Crystal record: Mg5CrNi2O8 (P4/mmm)

Mg5CrNi2O8 was modelled from Mg5CuNi2O8 (P4/mmm; itself a constructed crystal) by replacing Cu by Cr.

Method
The geometry is from r2SCAN (our DFT code, 500 eV cutoff) under symmetry constraints. Values from the hybrid HSE06 (our DFT code) and PBEsol (our DFT code) follow a separate relaxation.

Computing times, on virtual CPUs of a shared AMD EPYC server
Method | k-points | One run
r2SCAN (our DFT code) | 8×8×4 | 2.4 min on 1 CPU
PBEsol (our DFT code) | 8×8×4 | 84 s on 1 CPU
OFR2 (VASP) | 8×8×4 | not given
r2SCAN+rVV10 (our DFT code) | 8×8×4 | 63 s on 4 CPUs
HSE06 (our DFT code) | 8×8×4 | 62 s on 12 CPUs
PBEsol+DMFT (w2dynamics) | 8×8×4 | not given
One run is the wall time to compute the 16-atom cell from scratch, at fixed geometry with those k-points, plus any analysis of its bands, orbitals and charges, which differs between methods. DMFT's k-points and times are for primitive cells, which can have fewer atoms, and one run covers its bands and all the iterations of its loop.

r2SCAN tends to overstate a metal's moments. HSE06 tends to make a metal's bands too wide and its moments too large, so a GGA is often nearer to measurement. Bulk Mg5CrNi2O8 was computed with parallel spins. At its relaxed geometry under PBEsol, the lower of two antiparallel starts ends within 15 meV per magnetic atom, so the true order is left open.

Structure
The crystal is tetragonal (P4/mmm). Its primitive cell in POSCAR format:
Mg5CrNi2O8
1.0
4.2304 0 0
0 4.2304 0
0 0 8.3541
O Mg Ni Cr
8 5 2 1
Direct
0 0.5 0.5
0.5 0 0.5
0 0.5 0
0.5 0 0
0 0 0.2439
0 0 0.7561
0.5 0.5 0.2468
0.5 0.5 0.7532
0.5 0.5 0
0 0.5 0.2564
0 0.5 0.7436
0.5 0 0.2564
0.5 0 0.7436
0 0 0.5
0.5 0.5 0.5
0 0 0

Properties
Property | Method and value
Formation energy (eV/atom) | r2SCAN gives −2.357, HSE06 gives −2.315, PBEsol gives −2.051
Spin moment per atom (μB) | r2SCAN gives 0.45, HSE06 gives 0.47, PBEsol gives 0.41
Volume per atom (Å³) | r2SCAN gives 9.34, HSE06 gives 9.38, PBEsol gives 9.26
Bulk modulus (GPa) | r2SCAN gives 181, PBEsol gives 174

It has no band gap in r2SCAN, and the states at the Fermi level are mainly Ni d. It has none in HSE06 either. The hybrid HSE06 in the program VASP has no result, as it failed a test of convergence. Dynamical mean-field theory (PBEsol+DMFT in w2dynamics; U = 5.7 eV and J = 0.7 eV on Cr d; U = 8.9 eV and J = 0.93 eV on Ni d; a static U of 8 eV on O p) describes the paramagnet at 600 K. Such results depend on U and J, and a gap is typically 0.6 eV off. The paramagnet is an insulator, whose states are 81% Ni and Cr d just below the gap and 85% just above. It has a gap of about 0.7 eV and unscreened d moments of up to 3.9 μB.

Stability
At 0 K, PBEsol finds no imaginary vibration at the zone centre, though the machine-learned potential MACE-MPA-0 finds it unstable, with imaginary vibration in a supercell of 64 atoms (down to 298i cm⁻¹).